Relaxed structures from a DFT study of an adlayer of CH2CHCHCH2 on Ir(111)

They can include metastable forms and reference structures, such as a clean host or a free molecule. Learned potentials proposed many of the starting structures, and made any amorphous part.

A slab (C16H24Ir96), relaxed in rev-vdW-DF2 with the first 64 atoms held:
136
Lattice="10.9144 0 0 -5.4572 9.4522 0 0 0 30" pbc="T T F"
Ir 1.364 0.788 6
Ir 4.093 0.788 6
Ir 6.822 0.788 6
Ir 9.55 0.788 6
Ir 0 3.151 6
Ir 2.729 3.151 6
Ir 5.457 3.151 6
Ir 8.186 3.151 6
Ir -1.364 5.514 6
Ir 1.364 5.514 6
Ir 4.093 5.514 6
Ir 6.822 5.514 6
Ir -2.729 7.877 6
Ir 0 7.877 6
Ir 2.729 7.877 6
Ir 5.457 7.877 6
Ir 0 0 8.228
Ir 2.729 0 8.228
Ir 5.457 0 8.228
Ir 8.186 0 8.228
Ir -1.364 2.363 8.228
Ir 1.364 2.363 8.228
Ir 4.093 2.363 8.228
Ir 6.822 2.363 8.228
Ir -2.729 4.726 8.228
Ir 0 4.726 8.228
Ir 2.729 4.726 8.228
Ir 5.457 4.726 8.228
Ir -4.093 7.089 8.228
Ir -1.364 7.089 8.228
Ir 1.364 7.089 8.228
Ir 4.093 7.089 8.228
Ir 0 1.575 10.456
Ir 2.729 1.575 10.456
Ir 5.457 1.575 10.456
Ir 8.186 1.575 10.456
Ir -1.364 3.938 10.456
Ir 1.364 3.938 10.456
Ir 4.093 3.938 10.456
Ir 6.822 3.938 10.456
Ir -2.729 6.301 10.456
Ir 0 6.301 10.456
Ir 2.729 6.301 10.456
Ir 5.457 6.301 10.456
Ir -4.093 8.665 10.456
Ir -1.364 8.665 10.456
Ir 1.364 8.665 10.456
Ir 4.093 8.665 10.456
Ir 1.364 0.788 12.684
Ir 4.093 0.788 12.684
Ir 6.822 0.788 12.684
Ir 9.55 0.788 12.684
Ir 0 3.151 12.684
Ir 2.729 3.151 12.684
Ir 5.457 3.151 12.684
Ir 8.186 3.151 12.684
Ir -1.364 5.514 12.684
Ir 1.364 5.514 12.684
Ir 4.093 5.514 12.684
Ir 6.822 5.514 12.684
Ir -2.729 7.877 12.684
Ir 0 7.877 12.684
Ir 2.729 7.877 12.684
Ir 5.457 7.877 12.684
Ir 8.209 0.006 14.932
Ir 1.362 2.322 14.91
Ir -1.356 2.358 14.95
Ir 4.09 2.378 14.934
Ir 6.838 2.366 14.906
Ir -2.722 4.712 14.911
Ir -0.003 4.715 14.897
Ir 2.737 4.725 14.869
Ir 5.458 4.719 14.911
Ir -1.347 7.083 14.885
Ir 1.372 7.106 14.916
Ir 4.114 7.106 14.893
Ir 6.817 7.092 14.912
Ir -2.727 9.44 14.915
Ir 0.016 9.441 14.903
Ir 0.022 0 14.973
Ir 5.476 1.591 17.01
Ir 1.404 3.908 16.994
Ir -2.714 6.302 17.003
Ir 2.734 6.287 16.999
Ir 0.058 6.27 17.129
Ir 5.486 6.28 17.107
Ir -1.336 8.634 17.074
Ir 4.098 8.645 17.138
Ir 2.78 1.535 17.173
Ir 0.022 1.63 17.185
Ir 8.147 1.587 17.155
Ir 4.038 3.913 17.244
Ir -1.373 3.972 17.214
Ir 6.825 3.952 17.153
Ir -4.112 8.647 17.285
Ir 1.385 8.654 17.27
C 3.518 0.944 19.125
C -1.776 8.914 19.124
C 7.625 1.338 19.208
C -0.039 2.372 19.229
C 6.553 4.523 19.182
C 4.147 5.165 19.182
C 5.54 5.617 19.151
C 0.202 5.74 19.195
C -3.017 8.155 19.225
C 3.696 8.422 19.207
C 6.912 0.05 19.288
H 4.495 1.41 19.318
C -1.071 3.433 19.293
C -0.951 4.85 19.276
H 3.368 5.928 19.306
C 2.231 8.312 19.284
C 3.76 3.819 19.378
H 1.165 5.268 19.44
H -2.933 7.082 19.436
C -4.264 8.791 19.42
H 0.965 2.711 19.525
H 6.999 2.161 19.555
H 7.488 4.863 19.633
H -1.848 5.368 19.618
H 4.182 7.539 19.617
H 1.198 0.375 19.745
H 8.886 3.118 19.701
H 2.724 3.63 19.665
H 1.805 7.413 19.727
H -0.969 8.489 19.736
H 4.086 9.309 19.72
H 5.935 0.034 19.767
H 8.551 1.315 19.797
H 6.215 3.65 19.759
H 5.755 6.471 19.803
H 0.047 6.644 19.799
H 5.844 8.21 19.843
H 2.798 1.348 19.861
H -0.331 1.518 19.858
H 4.472 3.149 19.855

A slab (C20H30Ir96), relaxed in rev-vdW-DF2 with the first 64 atoms held:
146
Lattice="10.9144 0 0 -5.4572 9.4522 0 0 0 30" pbc="T T F"
Ir 1.364 0.788 6
Ir 4.093 0.788 6
Ir 6.822 0.788 6
Ir 9.55 0.788 6
Ir 0 3.151 6
Ir 2.729 3.151 6
Ir 5.457 3.151 6
Ir 8.186 3.151 6
Ir -1.364 5.514 6
Ir 1.364 5.514 6
Ir 4.093 5.514 6
Ir 6.822 5.514 6
Ir -2.729 7.877 6
Ir 0 7.877 6
Ir 2.729 7.877 6
Ir 5.457 7.877 6
Ir 0 0 8.228
Ir 2.729 0 8.228
Ir 5.457 0 8.228
Ir 8.186 0 8.228
Ir -1.364 2.363 8.228
Ir 1.364 2.363 8.228
Ir 4.093 2.363 8.228
Ir 6.822 2.363 8.228
Ir -2.729 4.726 8.228
Ir 0 4.726 8.228
Ir 2.729 4.726 8.228
Ir 5.457 4.726 8.228
Ir -4.093 7.089 8.228
Ir -1.364 7.089 8.228
Ir 1.364 7.089 8.228
Ir 4.093 7.089 8.228
Ir 0 1.575 10.456
Ir 2.729 1.575 10.456
Ir 5.457 1.575 10.456
Ir 8.186 1.575 10.456
Ir -1.364 3.938 10.456
Ir 1.364 3.938 10.456
Ir 4.093 3.938 10.456
Ir 6.822 3.938 10.456
Ir -2.729 6.301 10.456
Ir 0 6.301 10.456
Ir 2.729 6.301 10.456
Ir 5.457 6.301 10.456
Ir -4.093 8.665 10.456
Ir -1.364 8.665 10.456
Ir 1.364 8.665 10.456
Ir 4.093 8.665 10.456
Ir 1.364 0.788 12.684
Ir 4.093 0.788 12.684
Ir 6.822 0.788 12.684
Ir 9.55 0.788 12.684
Ir 0 3.151 12.684
Ir 2.729 3.151 12.684
Ir 5.457 3.151 12.684
Ir 8.186 3.151 12.684
Ir -1.364 5.514 12.684
Ir 1.364 5.514 12.684
Ir 4.093 5.514 12.684
Ir 6.822 5.514 12.684
Ir -2.729 7.877 12.684
Ir 0 7.877 12.684
Ir 2.729 7.877 12.684
Ir 5.457 7.877 12.684
Ir 5.468 0.008 14.916
Ir 1.39 2.361 14.911
Ir 4.109 2.36 14.932
Ir 6.822 2.371 14.926
Ir 9.552 2.357 14.881
Ir 0.023 4.731 14.901
Ir 2.75 4.732 14.914
Ir 8.179 4.714 14.911
Ir -1.36 7.083 14.909
Ir 1.373 7.083 14.948
Ir 6.818 7.076 14.912
Ir -2.72 9.446 14.905
Ir 2.723 9.433 14.91
Ir 5.448 9.444 14.908
Ir 5.473 4.728 14.956
Ir 4.098 7.074 14.961
Ir -1.325 3.917 17.049
Ir 2.734 1.515 17.145
Ir 0.01 1.614 17.067
Ir 8.218 1.556 17.084
Ir 1.42 3.921 17.096
Ir 4.09 3.909 17.115
Ir -2.719 6.243 17.093
Ir -0.035 6.273 17.119
Ir -4.07 8.666 17.088
Ir -1.328 8.658 17.101
Ir 1.327 8.666 17.145
Ir 4.059 8.683 17.126
Ir 5.487 1.609 17.163
Ir 6.854 3.926 17.208
Ir 5.499 6.343 17.178
Ir 2.756 6.323 17.26
C 9.029 1.261 19.058
C -0.653 2.084 19.058
C -1.031 3.492 19.074
C 3.487 3.639 19.136
C 2.084 4.067 19.124
C -2.194 6.038 19.125
C -0.864 6.653 19.107
C -0.734 8.133 19.09
C 2.33 1.003 19.202
C 5.904 2.123 19.18
C 5.975 6.996 19.203
C -3.942 8.077 19.156
C 0.695 8.511 19.176
C 3.69 9.254 19.151
C -4.186 9.447 19.154
C 1.993 5.502 19.259
H 0.285 0.317 19.386
H 3.616 2.617 19.433
C 6.4 3.532 19.363
H 5.617 4.278 19.383
H -2.141 5.009 19.387
C 3.115 6.325 19.393
H -2.921 7.867 19.383
H 6.696 1.462 19.513
H -2.016 3.565 19.524
H 1.04 5.9 19.534
H 2.742 8.867 19.493
H -0.335 4.175 19.562
H 4.061 5.86 19.62
H 3.263 0.664 19.659
H 8.259 1.673 19.718
H 1.967 1.887 19.722
H 1.369 3.52 19.749
H 6.354 6.091 19.679
H 5.063 7.321 19.686
H 1.276 7.732 19.674
H 0.847 9.442 19.714
H 0.112 1.853 19.811
H 5.022 1.875 19.791
H 4.09 4.243 19.819
H -1.375 8.672 19.808
H 4.468 8.883 19.828
H -0.267 6.216 19.927
H -2.87 6.427 19.88
H 2.984 7.29 19.861
C 7.121 3.66 20.659
H 7.848 2.889 20.937
H 6.031 5.292 21.517
C 6.801 4.527 21.636
H 7.294 4.477 22.609

A slab (C20H30Ir96), relaxed in rev-vdW-DF2 with the first 64 atoms held:
146
Lattice="10.9144 0 0 -5.4572 9.4522 0 0 0 30" pbc="T T F"
Ir 1.364 0.788 6
Ir 4.093 0.788 6
Ir 6.822 0.788 6
Ir 9.55 0.788 6
Ir 0 3.151 6
Ir 2.729 3.151 6
Ir 5.457 3.151 6
Ir 8.186 3.151 6
Ir -1.364 5.514 6
Ir 1.364 5.514 6
Ir 4.093 5.514 6
Ir 6.822 5.514 6
Ir -2.729 7.877 6
Ir 0 7.877 6
Ir 2.729 7.877 6
Ir 5.457 7.877 6
Ir 0 0 8.228
Ir 2.729 0 8.228
Ir 5.457 0 8.228
Ir 8.186 0 8.228
Ir -1.364 2.363 8.228
Ir 1.364 2.363 8.228
Ir 4.093 2.363 8.228
Ir 6.822 2.363 8.228
Ir -2.729 4.726 8.228
Ir 0 4.726 8.228
Ir 2.729 4.726 8.228
Ir 5.457 4.726 8.228
Ir -4.093 7.089 8.228
Ir -1.364 7.089 8.228
Ir 1.364 7.089 8.228
Ir 4.093 7.089 8.228
Ir 0 1.575 10.456
Ir 2.729 1.575 10.456
Ir 5.457 1.575 10.456
Ir 8.186 1.575 10.456
Ir -1.364 3.938 10.456
Ir 1.364 3.938 10.456
Ir 4.093 3.938 10.456
Ir 6.822 3.938 10.456
Ir -2.729 6.301 10.456
Ir 0 6.301 10.456
Ir 2.729 6.301 10.456
Ir 5.457 6.301 10.456
Ir -4.093 8.665 10.456
Ir -1.364 8.665 10.456
Ir 1.364 8.665 10.456
Ir 4.093 8.665 10.456
Ir 1.364 0.788 12.684
Ir 4.093 0.788 12.684
Ir 6.822 0.788 12.684
Ir 9.55 0.788 12.684
Ir 0 3.151 12.684
Ir 2.729 3.151 12.684
Ir 5.457 3.151 12.684
Ir 8.186 3.151 12.684
Ir -1.364 5.514 12.684
Ir 1.364 5.514 12.684
Ir 4.093 5.514 12.684
Ir 6.822 5.514 12.684
Ir -2.729 7.877 12.684
Ir 0 7.877 12.684
Ir 2.729 7.877 12.684
Ir 5.457 7.877 12.684
Ir 2.741 0.017 14.916
Ir 5.478 0.014 14.931
Ir 8.189 0.006 14.931
Ir -1.358 2.364 14.901
Ir 1.394 2.367 14.942
Ir 4.112 2.35 14.95
Ir 6.824 2.351 14.948
Ir 0.022 4.729 14.911
Ir 2.732 4.703 14.91
Ir 5.462 4.708 14.925
Ir 8.176 4.717 14.883
Ir -1.37 7.089 14.9
Ir 1.355 7.095 14.909
Ir 4.108 7.087 14.898
Ir 6.823 7.067 14.928
Ir -5.44 9.451 14.886
Ir -1.346 3.914 17.006
Ir 2.686 6.307 17.004
Ir -1.369 8.678 17.04
Ir -0.006 1.566 17.078
Ir 6.832 3.941 17.132
Ir 4.072 3.977 17.114
Ir -2.781 6.273 17.129
Ir -0.005 6.349 17.127
Ir -4.068 8.632 17.086
Ir 4.137 8.651 17.092
Ir 5.488 1.542 17.212
Ir 2.77 1.584 17.175
Ir 8.231 1.577 17.154
Ir 1.349 3.915 17.236
Ir 5.397 6.286 17.182
Ir 1.378 8.646 17.198
C -0.59 1.082 19.093
H -1.235 4.482 19.118
C 4.042 4.623 19.1
C -1.609 5.522 19.053
H 3.715 6.728 19.13
C -4.636 8.477 19.104
C 4.913 9.054 19.07
H 1.703 0.994 19.2
C 8.956 1.643 19.17
C 7.13 4.404 19.177
C -3.011 5.665 19.2
C -0.622 6.562 19.16
C 2.726 1.317 19.309
C 4.527 6 19.299
H 6.243 7.427 19.339
C 1.662 8.321 19.306
C 5.646 1.627 19.356
C 1.044 3.883 19.386
H 3.01 4.561 19.423
H -1.062 7.544 19.381
H 3.363 0.448 19.509
H 6.627 2.08 19.493
H 9.002 2.669 19.547
H 0.053 3.431 19.525
H 1.872 7.253 19.462
H 2.605 8.836 19.474
H 4.897 2.375 19.603
H 0.936 4.946 19.598
H 7.681 3.59 19.652
H 4.607 3.885 19.668
H 6.18 4.493 19.681
H 8.261 1.076 19.806
H 0.136 1.55 19.776
H 0.216 6.362 19.828
H -3.356 6.513 19.795
H 4.2 8.58 19.766
H -3.921 8.952 19.788
C 5.507 0.514 20.315
C 0.697 8.793 20.317
C 2.723 2.268 20.411
C 1.924 3.346 20.465
C 5.017 6.283 20.682
H 5.153 7.331 20.954
H 4.855 0.709 21.176
H 0.518 8.124 21.168
H 3.348 2.049 21.284
H 1.929 3.942 21.388
H 5.003 4.324 21.578
C 5.156 5.399 21.688
H 5.421 5.752 22.686

A slab (C20H30Ir96), relaxed in rev-vdW-DF2 with the first 64 atoms held:
146
Lattice="10.9144 0 0 -5.4572 9.4522 0 0 0 30" pbc="T T F"
Ir 1.364 0.788 6
Ir 4.093 0.788 6
Ir 6.822 0.788 6
Ir 9.55 0.788 6
Ir 0 3.151 6
Ir 2.729 3.151 6
Ir 5.457 3.151 6
Ir 8.186 3.151 6
Ir -1.364 5.514 6
Ir 1.364 5.514 6
Ir 4.093 5.514 6
Ir 6.822 5.514 6
Ir -2.729 7.877 6
Ir 0 7.877 6
Ir 2.729 7.877 6
Ir 5.457 7.877 6
Ir 0 0 8.228
Ir 2.729 0 8.228
Ir 5.457 0 8.228
Ir 8.186 0 8.228
Ir -1.364 2.363 8.228
Ir 1.364 2.363 8.228
Ir 4.093 2.363 8.228
Ir 6.822 2.363 8.228
Ir -2.729 4.726 8.228
Ir 0 4.726 8.228
Ir 2.729 4.726 8.228
Ir 5.457 4.726 8.228
Ir -4.093 7.089 8.228
Ir -1.364 7.089 8.228
Ir 1.364 7.089 8.228
Ir 4.093 7.089 8.228
Ir 0 1.575 10.456
Ir 2.729 1.575 10.456
Ir 5.457 1.575 10.456
Ir 8.186 1.575 10.456
Ir -1.364 3.938 10.456
Ir 1.364 3.938 10.456
Ir 4.093 3.938 10.456
Ir 6.822 3.938 10.456
Ir -2.729 6.301 10.456
Ir 0 6.301 10.456
Ir 2.729 6.301 10.456
Ir 5.457 6.301 10.456
Ir -4.093 8.665 10.456
Ir -1.364 8.665 10.456
Ir 1.364 8.665 10.456
Ir 4.093 8.665 10.456
Ir 1.364 0.788 12.684
Ir 4.093 0.788 12.684
Ir 6.822 0.788 12.684
Ir 9.55 0.788 12.684
Ir 0 3.151 12.684
Ir 2.729 3.151 12.684
Ir 5.457 3.151 12.684
Ir 8.186 3.151 12.684
Ir -1.364 5.514 12.684
Ir 1.364 5.514 12.684
Ir 4.093 5.514 12.684
Ir 6.822 5.514 12.684
Ir -2.729 7.877 12.684
Ir 0 7.877 12.684
Ir 2.729 7.877 12.684
Ir 5.457 7.877 12.684
Ir 5.464 0.002 14.913
Ir 1.378 2.349 14.936
Ir -1.357 2.367 14.863
Ir 4.101 2.36 14.925
Ir 6.816 2.373 14.909
Ir 0.029 4.728 14.9
Ir 2.753 4.731 14.914
Ir 8.182 4.716 14.912
Ir -1.36 7.081 14.907
Ir 1.373 7.078 14.942
Ir 6.819 7.079 14.913
Ir -2.721 9.444 14.908
Ir 2.718 9.428 14.894
Ir 5.453 9.44 14.915
Ir 5.473 4.734 14.952
Ir 4.097 7.082 14.976
Ir 8.173 1.575 17.012
Ir 2.745 1.511 17.148
Ir 0.003 1.617 17.102
Ir -1.312 3.92 17.057
Ir 1.44 3.921 17.11
Ir 4.107 3.908 17.112
Ir -2.715 6.242 17.09
Ir -0.028 6.266 17.109
Ir -1.322 8.649 17.106
Ir -4.061 8.665 17.104
Ir 1.332 8.654 17.141
Ir 4.059 8.673 17.143
Ir 5.484 1.601 17.153
Ir 6.854 3.929 17.207
Ir 5.508 6.34 17.191
Ir 2.759 6.321 17.271
C 9.338 1.204 18.937
H 8.34 1.745 18.937
C -0.499 2.131 19.145
C -0.948 3.517 19.088
C 3.556 3.655 19.141
C 2.146 4.064 19.136
C -2.18 6.015 19.114
C -0.846 6.624 19.098
C -0.716 8.103 19.089
C 2.396 0.983 19.209
C 5.955 2.066 19.165
C 6.005 6.979 19.22
C -3.907 8.059 19.165
C 0.714 8.482 19.174
C 3.773 9.248 19.21
C -4.133 9.434 19.177
C 2.023 5.497 19.265
C 6.481 3.461 19.366
H -2.139 4.981 19.352
C 3.126 6.347 19.4
H -2.885 7.838 19.369
H 0.353 0.306 19.459
H 6.753 1.396 19.485
H 3.704 2.639 19.457
H 5.722 4.226 19.476
H 1.061 5.873 19.541
H 2.76 9.007 19.512
H 3.336 0.632 19.639
H -1.913 3.565 19.587
H -0.267 4.227 19.554
H 4.078 5.9 19.632
H 2.067 1.869 19.747
H 6.382 6.069 19.693
H 5.1 7.299 19.714
H 1.297 7.704 19.668
H 0.856 9.405 19.729
H 5.09 1.811 19.799
H 1.448 3.509 19.772
H 4.16 4.286 19.799
H -1.351 8.634 19.819
H 0.268 1.906 19.885
H -0.25 6.186 19.918
H -2.844 6.399 19.883
H 2.97 7.31 19.863
H 4.491 8.827 19.913
C 7.292 3.475 20.611
H 7.918 2.593 20.809
C 7.161 4.347 21.627
H 6.5 5.215 21.57
H 7.707 4.206 22.561

A slab (C20H30Ir96), relaxed in rev-vdW-DF2 with the first 64 atoms held:
146
Lattice="10.9144 0 0 -5.4572 9.4522 0 0 0 30" pbc="T T F"
Ir 1.364 0.788 6
Ir 4.093 0.788 6
Ir 6.822 0.788 6
Ir 9.55 0.788 6
Ir 0 3.151 6
Ir 2.729 3.151 6
Ir 5.457 3.151 6
Ir 8.186 3.151 6
Ir -1.364 5.514 6
Ir 1.364 5.514 6
Ir 4.093 5.514 6
Ir 6.822 5.514 6
Ir -2.729 7.877 6
Ir 0 7.877 6
Ir 2.729 7.877 6
Ir 5.457 7.877 6
Ir 0 0 8.228
Ir 2.729 0 8.228
Ir 5.457 0 8.228
Ir 8.186 0 8.228
Ir -1.364 2.363 8.228
Ir 1.364 2.363 8.228
Ir 4.093 2.363 8.228
Ir 6.822 2.363 8.228
Ir -2.729 4.726 8.228
Ir 0 4.726 8.228
Ir 2.729 4.726 8.228
Ir 5.457 4.726 8.228
Ir -4.093 7.089 8.228
Ir -1.364 7.089 8.228
Ir 1.364 7.089 8.228
Ir 4.093 7.089 8.228
Ir 0 1.575 10.456
Ir 2.729 1.575 10.456
Ir 5.457 1.575 10.456
Ir 8.186 1.575 10.456
Ir -1.364 3.938 10.456
Ir 1.364 3.938 10.456
Ir 4.093 3.938 10.456
Ir 6.822 3.938 10.456
Ir -2.729 6.301 10.456
Ir 0 6.301 10.456
Ir 2.729 6.301 10.456
Ir 5.457 6.301 10.456
Ir -4.093 8.665 10.456
Ir -1.364 8.665 10.456
Ir 1.364 8.665 10.456
Ir 4.093 8.665 10.456
Ir 1.364 0.788 12.684
Ir 4.093 0.788 12.684
Ir 6.822 0.788 12.684
Ir 9.55 0.788 12.684
Ir 0 3.151 12.684
Ir 2.729 3.151 12.684
Ir 5.457 3.151 12.684
Ir 8.186 3.151 12.684
Ir -1.364 5.514 12.684
Ir 1.364 5.514 12.684
Ir 4.093 5.514 12.684
Ir 6.822 5.514 12.684
Ir -2.729 7.877 12.684
Ir 0 7.877 12.684
Ir 2.729 7.877 12.684
Ir 5.457 7.877 12.684
Ir 2.743 0.002 14.885
Ir 5.471 0.014 14.915
Ir 8.172 0.005 14.911
Ir 1.371 2.346 14.911
Ir -1.368 2.377 14.925
Ir -0.007 4.723 14.903
Ir 2.74 4.728 14.9
Ir 5.459 4.719 14.932
Ir 8.197 4.697 14.906
Ir -1.355 7.065 14.898
Ir 4.09 7.09 14.908
Ir 6.822 7.073 14.9
Ir -5.446 9.444 14.882
Ir 4.108 2.354 14.95
Ir 6.843 2.361 14.958
Ir 1.376 7.088 14.96
Ir 1.374 3.94 17.01
Ir -1.354 8.659 17.01
Ir 4.102 8.683 17.017
Ir 0.026 1.57 17.052
Ir 4.06 3.939 17.117
Ir 6.826 3.949 17.119
Ir -2.777 6.273 17.063
Ir -0.037 6.299 17.13
Ir 5.448 6.348 17.108
Ir -4.043 8.664 17.092
Ir 2.735 1.549 17.222
Ir 5.467 1.564 17.215
Ir 8.176 1.594 17.167
Ir 2.73 6.321 17.231
Ir 1.319 8.676 17.171
Ir -1.242 3.968 17.576
C -0.042 1.726 19.128
C 7.047 4.435 19.14
C -3.043 5.67 19.077
C -3.593 8.923 19.13
H 3.779 0.328 19.229
C 9.714 0.891 19.192
C 3.525 4.198 19.152
C 2.845 5.493 19.25
C -0.596 6.316 19.186
C 5.068 6.666 19.163
C 2.735 0.67 19.284
C 8.431 1.507 19.287
C 5.451 1.803 19.342
C -0.216 3.167 19.317
C -1.642 5.295 19.305
C 3.615 6.677 19.259
C 1.33 8.414 19.275
H 2.851 3.389 19.43
H 0.763 3.667 19.425
H -0.948 7.327 19.445
H 1.383 7.349 19.424
H 2.332 8.811 19.436
H 4.394 9.278 19.415
H 4.554 2.385 19.495
H 6.276 2.482 19.541
H 5.487 7.613 19.493
H -3.071 8.044 19.517
H 0.853 1.333 19.562
H 6.063 4.503 19.591
H 8.515 2.512 19.686
H 7.584 3.663 19.689
H 1.866 5.514 19.734
H -3.405 6.51 19.683
H 3.184 7.538 19.75
H -4.536 9.013 19.68
H 7.641 0.963 19.784
H 4.428 4.168 19.777
H 5.504 5.878 19.776
H 0.258 6.056 19.823
H -0.772 3.356 20.244
H -1.573 4.711 20.231
C 0.488 8.975 20.338
C 5.458 0.763 20.392
C 2.604 1.356 20.608
H 3.197 2.254 20.781
H 0.369 8.337 21.224
H 4.98 1.067 21.331
C 1.917 0.903 21.673
H -4.144 9.446 21.653
H 1.955 1.442 22.621
